Relaxed structures: P63/mmc Ta4AlC3(0001) on Fm-3m Cu(110)

12 cells of Ta4AlC3(0001) on 11 of Cu(110), with [01-10] along [3-34]; the film is strained by +2.3% and −4.1% in the plane and +1.1% along its normal. The learned potential PET-MAD placed the film on the substrate, for up to three pairs of terminations. DFT then relaxed up to 6 Å on each side of the interface, with the rest of the substrate held and the rest of the film rigid, and the same atoms of each slab alone.

The interface (12 Al, 36 C, 110 Cu and 48 Ta atoms), relaxed in r2SCAN+rVV10:
206
Lattice="-7.5718 7.1388 0 -10.0957 -3.5694 0 0 0 38.4" pbc="T T F"
Cu -11.354 -1.787 7.689
Cu -8.83 -1.787 7.689
Cu -6.306 -1.787 7.689
Cu -13.878 1.783 7.689
Cu -11.354 1.783 7.689
Cu -8.83 1.783 7.689
Cu -6.306 1.783 7.689
Cu -3.782 1.783 7.689
Cu -11.354 5.352 7.689
Cu -8.83 5.352 7.689
Cu -6.306 5.352 7.689
Cu -12.616 -0.002 8.824
Cu -10.092 -0.002 8.824
Cu -7.568 -0.002 8.824
Cu -5.044 -0.002 8.824
Cu -2.52 -0.002 8.824
Cu -17.663 3.568 8.824
Cu -15.14 3.568 8.824
Cu -12.616 3.568 8.824
Cu -10.092 3.568 8.824
Cu -7.568 3.568 8.824
Cu -5.044 3.568 8.824
Cu -11.353 -1.785 10.122
Cu -8.829 -1.784 10.122
Cu -6.305 -1.785 10.122
Cu -13.877 1.785 10.122
Cu -11.353 1.785 10.122
Cu -8.829 1.785 10.122
Cu -6.305 1.785 10.122
Cu -3.781 1.785 10.122
Cu -11.353 5.354 10.122
Cu -8.829 5.354 10.122
Cu -6.305 5.354 10.122
Cu -12.618 0 11.357
Cu -10.094 0 11.357
Cu -7.57 0 11.357
Cu -5.046 0 11.357
Cu -2.523 0 11.357
Cu 0.001 0 11.357
Cu -15.142 3.569 11.357
Cu -12.618 3.569 11.357
Cu -10.094 3.569 11.357
Cu -7.57 3.569 11.357
Cu -5.046 3.569 11.357
Cu -11.358 -1.785 12.595
Cu -8.834 -1.785 12.595
Cu -6.31 -1.785 12.595
Cu -13.882 1.785 12.595
Cu -11.358 1.785 12.595
Cu -8.834 1.785 12.595
Cu -6.31 1.785 12.595
Cu -3.786 1.785 12.595
Cu -11.358 5.354 12.595
Cu -8.834 5.354 12.595
Cu -6.31 5.354 12.595
Cu -10.097 -0.004 13.84
Cu -15.151 3.566 13.802
Cu -12.616 3.573 13.801
Cu -10.099 -3.565 13.869
Cu -12.628 -0.04 13.874
Cu -7.567 0.034 13.87
Cu -5.038 0.049 13.909
Cu -2.513 0.035 13.883
Cu -7.585 3.534 13.88
Cu -5.061 3.518 13.909
Cu -10.095 3.565 13.869
Cu -6.299 -1.756 15.022
Cu -13.898 1.753 15.019
Cu -8.85 -1.747 15.066
Cu -11.347 1.741 15.056
Cu -6.341 5.297 15.1
Cu -11.334 5.412 15.104
Cu -8.837 5.354 15.149
Cu -11.385 -1.759 15.196
Cu -8.811 1.751 15.189
Cu -6.299 1.768 15.252
Cu -3.806 1.793 15.254
Cu -15.288 3.544 16.194
Cu -12.49 3.589 16.191
Cu -12.674 0.013 16.444
Cu -10.099 -0.004 16.361
Cu -7.525 -0.029 16.438
Cu -2.535 0.007 16.429
Cu -0.144 -0.012 16.36
Cu -9.961 3.574 16.356
Cu -7.569 3.561 16.419
Cu -5.008 0.01 16.591
Cu -5.099 3.56 16.574
Cu -6.384 -2.046 17.343
Cu -13.823 2.031 17.339
Cu -9.023 -1.883 17.487
Cu -11.195 1.874 17.462
Cu -11.223 5.194 17.586
Cu -6.455 5.501 17.587
Cu -11.624 -1.671 17.938
Cu -8.571 1.682 17.884
Cu -8.847 5.343 18.146
Cu -6.126 1.239 18.547
Cu -3.982 2.334 18.511
Cu -10.094 0.023 18.808
Cu -3.06 0.12 18.772
Cu -12.602 3.484 18.824
Cu -7.081 3.46 18.774
Cu -15.181 3.627 18.816
Cu -10.211 -3.398 18.886
Cu -7.695 -0.636 18.884
Cu -12.502 0.64 18.892
Cu -10.011 3.363 18.878
Cu -5.251 -1.022 19.006
Cu -4.851 4.566 19.008
Ta -6.722 -2.116 20.913
Ta -9.655 -1.542 20.856
Ta -12.642 -0.941 20.881
Ta -1.688 -0.324 20.927
Ta -7.613 0.912 20.885
Ta -10.577 1.508 20.883
Ta -13.506 2.084 20.935
Ta -16.427 2.595 20.893
Ta -8.465 3.862 20.935
Ta -11.361 4.503 20.902
Ta -4.632 0.35 20.962
Ta -5.529 3.193 20.958
C -8.422 -2.738 22.073
C -11.351 -2.123 22.063
C -3.378 -0.901 22.122
C -6.339 -0.308 22.09
C -9.284 0.268 22.057
C -12.217 0.847 22.093
C -15.162 1.424 22.134
C -4.196 2.072 22.14
C -7.196 2.643 22.136
C -10.124 3.249 22.126
C -13.035 3.85 22.12
C -8.008 5.604 22.113
Ta -10.095 -3.329 23.383
Ta -5.057 -1.533 23.401
Ta -8.002 -0.948 23.376
Ta -10.933 -0.363 23.365
Ta -13.878 0.239 23.395
Ta -2.935 0.848 23.408
Ta -5.898 1.434 23.421
Ta -8.849 2.019 23.395
Ta -11.79 2.626 23.396
Ta -14.738 3.222 23.402
Ta -6.744 4.405 23.415
Ta -9.688 5.008 23.415
C -6.737 -2.151 24.744
C -9.677 -1.561 24.739
C -12.611 -0.961 24.75
C -7.581 0.813 24.744
C -10.525 1.407 24.743
C -11.366 4.389 24.749
C -1.678 -0.369 24.753
C -4.626 0.228 24.754
C -13.463 2.013 24.752
C -16.407 2.606 24.751
C -5.466 3.202 24.756
C -8.421 3.788 24.754
Ta -8.409 -2.773 26.071
Ta -11.353 -2.179 26.071
Ta -3.361 -0.989 26.071
Ta -6.306 -0.394 26.071
Ta -9.25 0.201 26.071
Ta -12.195 0.796 26.071
Ta -15.139 1.391 26.071
Ta -4.202 1.986 26.071
Ta -7.147 2.581 26.071
Ta -10.091 3.175 26.071
Ta -13.036 3.77 26.071
Ta -7.988 5.555 26.071
C -10.088 -3.384 27.369
C -5.04 -1.599 27.369
C -7.985 -1.004 27.369
C -10.93 -0.409 27.369
C -13.874 0.185 27.369
C -2.937 0.78 27.369
C -5.882 1.375 27.369
C -8.826 1.97 27.369
C -11.771 2.565 27.369
C -14.716 3.16 27.369
C -6.723 4.35 27.369
C -9.668 4.944 27.369
Ta -6.718 -2.218 28.584
Ta -9.662 -1.624 28.584
Ta -12.607 -1.029 28.584
Ta -1.67 -0.434 28.584
Ta -4.614 0.161 28.584
Ta -7.559 0.756 28.584
Ta -10.504 1.351 28.584
Ta -13.448 1.946 28.584
Ta -16.393 2.541 28.584
Ta -5.456 3.136 28.584
Ta -8.4 3.731 28.584
Ta -11.345 4.325 28.584
Al -8.385 -2.833 30.786
Al -11.33 -2.238 30.786
Al -3.337 -1.048 30.786
Al -6.282 -0.454 30.786
Al -9.226 0.141 30.786
Al -12.171 0.736 30.786
Al -15.116 1.331 30.786
Al -4.178 1.926 30.786
Al -7.123 2.521 30.786
Al -10.068 3.116 30.786
Al -13.012 3.711 30.786
Al -7.964 5.495 30.786

The strained slab of P63/mmc Ta4AlC3(0001) alone (12 Al, 36 C and 48 Ta atoms), relaxed in r2SCAN+rVV10:
96
Lattice="-7.5718 7.1388 0 -10.0957 -3.5694 0 0 0 23.04" pbc="T T F"
Ta -6.757 -2.127 6.615
Ta -9.702 -1.533 6.616
Ta -12.646 -0.938 6.615
Ta -1.709 -0.343 6.616
Ta -4.654 0.252 6.616
Ta -7.598 0.847 6.616
Ta -10.543 1.442 6.616
Ta -13.488 2.037 6.616
Ta -16.432 2.632 6.616
Ta -5.495 3.227 6.616
Ta -8.44 3.821 6.615
Ta -11.384 4.416 6.616
C -8.433 -2.746 7.772
C -11.377 -2.151 7.772
C -3.385 -0.962 7.772
C -6.329 -0.367 7.772
C -9.274 0.228 7.772
C -12.219 0.823 7.772
C -15.163 1.418 7.772
C -4.226 2.013 7.772
C -7.171 2.608 7.772
C -10.115 3.203 7.772
C -13.06 3.798 7.772
C -8.012 5.582 7.772
Ta -10.109 -3.365 9.075
Ta -5.061 -1.58 9.075
Ta -8.006 -0.985 9.075
Ta -10.95 -0.39 9.075
Ta -13.895 0.205 9.075
Ta -2.958 0.8 9.075
Ta -5.902 1.395 9.075
Ta -8.847 1.989 9.075
Ta -11.792 2.584 9.075
Ta -14.736 3.179 9.075
Ta -6.744 4.369 9.075
Ta -9.688 4.964 9.075
C -6.737 -2.19 10.429
C -9.681 -1.595 10.429
C -12.626 -1 10.429
C -1.689 -0.405 10.429
C -4.633 0.189 10.429
C -7.578 0.784 10.429
C -10.523 1.379 10.429
C -13.467 1.974 10.429
C -16.412 2.569 10.429
C -5.475 3.164 10.429
C -8.419 3.759 10.429
C -11.364 4.354 10.429
Ta -8.412 -2.809 11.751
Ta -11.357 -2.214 11.751
Ta -3.364 -1.024 11.751
Ta -6.309 -0.429 11.751
Ta -9.253 0.166 11.751
Ta -12.198 0.76 11.751
Ta -15.143 1.355 11.751
Ta -4.205 1.95 11.751
Ta -7.15 2.545 11.751
Ta -10.095 3.14 11.751
Ta -13.039 3.735 11.751
Ta -7.991 5.52 11.751
C -10.091 -3.419 13.048
C -5.044 -1.635 13.048
C -7.988 -1.04 13.048
C -10.933 -0.445 13.048
C -13.877 0.15 13.048
C -2.94 0.745 13.048
C -5.885 1.34 13.048
C -8.83 1.935 13.048
C -11.774 2.53 13.048
C -14.719 3.124 13.048
C -6.726 4.314 13.048
C -9.671 4.909 13.048
Ta -6.721 -2.254 14.263
Ta -9.666 -1.659 14.263
Ta -12.61 -1.064 14.263
Ta -1.673 -0.469 14.263
Ta -4.618 0.126 14.263
Ta -7.562 0.721 14.263
Ta -10.507 1.316 14.263
Ta -13.451 1.91 14.263
Ta -16.396 2.505 14.263
Ta -5.459 3.1 14.263
Ta -8.404 3.695 14.263
Ta -11.348 4.29 14.263
Al -8.388 -2.869 16.466
Al -11.333 -2.274 16.466
Al -3.34 -1.084 16.466
Al -6.285 -0.489 16.466
Al -9.23 0.106 16.466
Al -12.174 0.701 16.466
Al -15.119 1.296 16.466
Al -4.182 1.891 16.466
Al -7.126 2.485 16.466
Al -10.071 3.08 16.466
Al -13.015 3.675 16.466
Al -7.968 5.46 16.466

The interface (12 Al, 36 C, 110 Cu and 48 Ta atoms), relaxed in r2SCAN+rVV10:
206
Lattice="-7.5718 7.1388 0 -10.0957 -3.5694 0 0 0 35.84" pbc="T T F"
Cu -11.354 -1.787 6.577
Cu -8.83 -1.787 6.577
Cu -6.306 -1.787 6.577
Cu -13.878 1.783 6.577
Cu -11.354 1.783 6.577
Cu -8.83 1.783 6.577
Cu -6.306 1.783 6.577
Cu -3.782 1.783 6.577
Cu -11.354 5.352 6.577
Cu -8.83 5.352 6.577
Cu -6.306 5.352 6.577
Cu -12.616 -0.002 7.712
Cu -10.092 -0.002 7.712
Cu -7.568 -0.002 7.712
Cu -5.044 -0.002 7.712
Cu -2.52 -0.002 7.712
Cu -17.663 3.568 7.712
Cu -15.14 3.568 7.712
Cu -12.616 3.568 7.712
Cu -10.092 3.568 7.712
Cu -7.568 3.568 7.712
Cu -5.044 3.568 7.712
Cu -11.353 -1.785 9.009
Cu -8.829 -1.784 9.009
Cu -6.305 -1.785 9.009
Cu -13.877 1.785 9.009
Cu -11.353 1.785 9.009
Cu -8.829 1.785 9.009
Cu -6.305 1.785 9.009
Cu -3.781 1.785 9.009
Cu -11.353 5.354 9.009
Cu -8.829 5.354 9.009
Cu -6.305 5.354 9.009
Cu -12.618 0 10.244
Cu -10.094 0 10.244
Cu -7.57 0 10.244
Cu -5.046 0 10.244
Cu -2.523 0 10.244
Cu 0.001 0 10.244
Cu -15.142 3.569 10.244
Cu -12.618 3.569 10.244
Cu -10.094 3.569 10.244
Cu -7.57 3.569 10.244
Cu -5.046 3.569 10.244
Cu -11.358 -1.785 11.483
Cu -8.834 -1.785 11.483
Cu -6.31 -1.785 11.483
Cu -13.882 1.785 11.483
Cu -11.358 1.785 11.483
Cu -8.834 1.785 11.483
Cu -6.31 1.785 11.483
Cu -3.786 1.785 11.483
Cu -11.358 5.354 11.483
Cu -8.834 5.354 11.483
Cu -6.31 5.354 11.483
Cu -12.61 -0.017 12.719
Cu -5.057 0.002 12.742
Cu -2.519 0.004 12.745
Cu -12.614 3.592 12.728
Cu -10.096 3.595 12.741
Cu -7.578 3.579 12.732
Cu -5.047 3.563 12.715
Cu -10.092 -0.025 12.755
Cu -7.582 -0.011 12.756
Cu -17.65 3.573 12.761
Cu -15.131 3.581 12.753
Cu -11.32 -1.835 14.032
Cu -6.311 -1.752 14.041
Cu -13.855 1.783 13.966
Cu -11.343 1.786 13.966
Cu -8.861 1.779 14.002
Cu -6.343 1.789 13.998
Cu -3.777 1.768 13.976
Cu -11.362 5.405 14.025
Cu -8.83 5.397 14.019
Cu -6.288 5.362 14.002
Cu -8.809 -1.809 14.077
Cu -12.523 -0.029 15.169
Cu -5.028 3.55 15.165
Cu -12.615 3.589 15.187
Cu -10.134 3.599 15.224
Cu -7.642 3.577 15.197
Cu -10.042 -0.042 15.268
Cu -7.597 0.034 15.295
Cu -2.512 0.02 15.305
Cu -5.078 0.079 15.274
Cu -15.107 3.56 15.284
Cu -17.602 3.524 15.351
Cu -13.865 1.602 16.42
Cu -11.329 1.765 16.45
Cu -3.665 1.914 16.456
Cu -6.283 2.018 16.545
Cu -6.378 5.113 16.507
Cu -11.209 -1.832 16.611
Cu -6.319 -1.724 16.609
Cu -8.824 1.902 16.564
Cu -8.941 5.334 16.566
Cu -11.441 5.45 16.58
Cu -8.744 -1.884 16.926
Cu -12.826 3.458 17.532
Cu -12.485 -0.005 17.679
Cu -9.961 0.104 17.7
Cu -7.333 0.193 17.698
Cu -4.868 0.332 17.69
Cu -15.22 3.132 17.651
Cu -10.336 3.631 17.697
Cu -2.479 0.127 17.848
Cu -7.697 3.624 17.906
Cu -4.927 3.552 17.936
Cu -7.602 6.874 17.883
Al -10.612 -1.973 19.333
Al -13.857 1.708 19.312
Al -3.41 1.941 19.337
Al -9.377 5.39 19.303
Al -6.314 2.067 19.352
Al -6.51 5.209 19.387
Al -5.731 -0.773 19.515
Al -9.191 2.625 19.527
Al -11.308 0.742 19.63
Al -11.976 3.777 19.634
Al -15.295 4.352 19.574
Al -8.536 -0.077 19.668
Ta -11.759 -1.086 21.744
Ta -3.751 0.113 21.671
Ta -4.607 3.098 21.666
Ta -7.529 3.675 21.683
Ta -8.341 6.655 21.676
Ta -8.815 -1.68 21.798
Ta -6.713 0.7 21.766
Ta -9.643 1.287 21.817
Ta -12.564 1.911 21.776
Ta -15.489 2.489 21.759
Ta -10.433 4.278 21.768
Ta -13.415 4.872 21.767
C -13.027 0.119 22.941
C -2.074 0.696 22.903
C -4.996 1.321 22.902
C -5.859 4.282 22.936
C -8.766 4.905 22.94
C -11.731 5.495 22.938
C -7.125 -1.072 22.981
C -10.085 -0.484 22.995
C -7.951 1.926 22.97
C -10.898 2.521 22.993
C -13.839 3.107 22.985
C -16.796 3.673 22.956
Ta -10.506 -2.249 24.239
Ta -5.434 -0.446 24.235
Ta -14.275 1.325 24.238
Ta -3.348 1.922 24.217
Ta -6.271 2.525 24.224
Ta -7.125 5.5 24.226
Ta -10.068 6.109 24.216
Ta -8.382 0.14 24.268
Ta -11.337 0.734 24.259
Ta -9.213 3.126 24.251
Ta -12.166 3.718 24.254
Ta -15.119 4.302 24.256
C -8.81 -1.622 25.584
C -11.755 -1.027 25.584
C -3.762 0.163 25.584
C -6.707 0.757 25.584
C -9.651 1.352 25.584
C -12.596 1.947 25.584
C -15.54 2.542 25.584
C -4.603 3.137 25.584
C -7.548 3.732 25.584
C -10.492 4.327 25.584
C -13.437 4.922 25.584
C -8.389 6.706 25.584
Ta -7.138 -0.991 26.916
Ta -10.083 -0.396 26.916
Ta -13.027 0.199 26.916
Ta -2.09 0.794 26.916
Ta -5.035 1.389 26.916
Ta -7.98 1.984 26.916
Ta -10.924 2.579 26.916
Ta -13.869 3.174 26.916
Ta -16.813 3.768 26.916
Ta -5.876 4.363 26.916
Ta -8.821 4.958 26.916
Ta -11.766 5.553 26.916
C -10.51 -2.169 28.212
C -5.463 -0.384 28.212
C -8.407 0.21 28.212
C -11.352 0.805 28.212
C -14.296 1.4 28.212
C -3.359 1.995 28.212
C -6.304 2.59 28.212
C -9.248 3.185 28.212
C -12.193 3.78 28.212
C -15.138 4.375 28.212
C -7.145 5.565 28.212
C -10.09 6.16 28.212
Ta -8.831 -1.557 29.433
Ta -11.776 -0.963 29.433
Ta -3.783 0.227 29.433
Ta -6.728 0.822 29.433
Ta -9.672 1.417 29.433
Ta -12.617 2.012 29.433
Ta -15.562 2.607 29.433
Ta -4.625 3.202 29.433
Ta -7.569 3.797 29.433
Ta -10.514 4.392 29.433
Ta -13.458 4.986 29.433
Ta -8.411 6.771 29.433

The strained slab of P63/mmc Ta4AlC3(0001) alone (12 Al, 36 C and 48 Ta atoms), relaxed in r2SCAN+rVV10:
96
Lattice="-7.5718 7.1388 0 -10.0957 -3.5694 0 0 0 23.04" pbc="T T F"
Al -10.444 -2.272 6.524
Al -5.396 -0.487 6.524
Al -8.34 0.109 6.524
Al -11.285 0.704 6.524
Al -14.229 1.299 6.524
Al -3.293 1.893 6.524
Al -6.238 2.488 6.524
Al -9.182 3.083 6.524
Al -12.127 3.677 6.524
Al -15.071 4.273 6.524
Al -7.079 5.463 6.524
Al -10.023 6.058 6.524
Ta -8.763 -1.651 8.775
Ta -11.708 -1.056 8.775
Ta -3.715 0.134 8.776
Ta -6.66 0.729 8.776
Ta -9.604 1.324 8.776
Ta -12.549 1.919 8.776
Ta -15.494 2.514 8.776
Ta -4.556 3.108 8.775
Ta -7.501 3.703 8.776
Ta -10.446 4.298 8.775
Ta -13.39 4.893 8.776
Ta -8.342 6.678 8.776
C -7.088 -1.037 9.993
C -10.032 -0.443 9.993
C -12.977 0.152 9.993
C -2.04 0.747 9.993
C -4.984 1.342 9.993
C -7.929 1.937 9.993
C -10.873 2.532 9.993
C -13.818 3.127 9.993
C -16.763 3.722 9.993
C -5.826 4.317 9.993
C -8.77 4.912 9.993
C -11.715 5.506 9.993
Ta -10.461 -2.214 11.281
Ta -5.413 -0.43 11.281
Ta -8.357 0.165 11.281
Ta -11.302 0.76 11.281
Ta -14.246 1.355 11.281
Ta -3.31 1.95 11.281
Ta -6.254 2.545 11.281
Ta -9.199 3.14 11.281
Ta -12.143 3.735 11.281
Ta -15.088 4.33 11.281
Ta -7.095 5.519 11.281
Ta -10.04 6.114 11.281
C -8.782 -1.595 12.616
C -11.727 -1 12.616
C -3.734 0.189 12.616
C -6.679 0.784 12.616
C -9.623 1.379 12.616
C -12.568 1.974 12.616
C -15.513 2.569 12.616
C -4.575 3.164 12.616
C -7.52 3.759 12.616
C -10.465 4.354 12.616
C -13.409 4.949 12.616
C -8.361 6.733 12.616
Ta -7.111 -0.964 13.947
Ta -10.055 -0.369 13.947
Ta -13 0.226 13.947
Ta -2.063 0.821 13.947
Ta -5.007 1.416 13.947
Ta -7.952 2.011 13.947
Ta -10.896 2.605 13.947
Ta -13.841 3.2 13.947
Ta -16.786 3.795 13.947
Ta -5.848 4.39 13.947
Ta -8.793 4.985 13.947
Ta -11.738 5.58 13.947
C -10.483 -2.142 15.244
C -5.435 -0.357 15.244
C -8.379 0.237 15.244
C -11.324 0.832 15.244
C -14.269 1.427 15.244
C -3.332 2.022 15.244
C -6.276 2.617 15.244
C -9.221 3.212 15.244
C -12.165 3.807 15.244
C -15.11 4.402 15.244
C -7.117 5.591 15.244
C -10.062 6.186 15.244
Ta -8.803 -1.531 16.465
Ta -11.748 -0.936 16.465
Ta -3.756 0.254 16.465
Ta -6.7 0.849 16.465
Ta -9.645 1.444 16.465
Ta -12.589 2.039 16.465
Ta -15.534 2.634 16.465
Ta -4.597 3.229 16.465
Ta -7.541 3.824 16.465
Ta -10.486 4.418 16.465
Ta -13.431 5.013 16.465
Ta -8.383 6.798 16.465
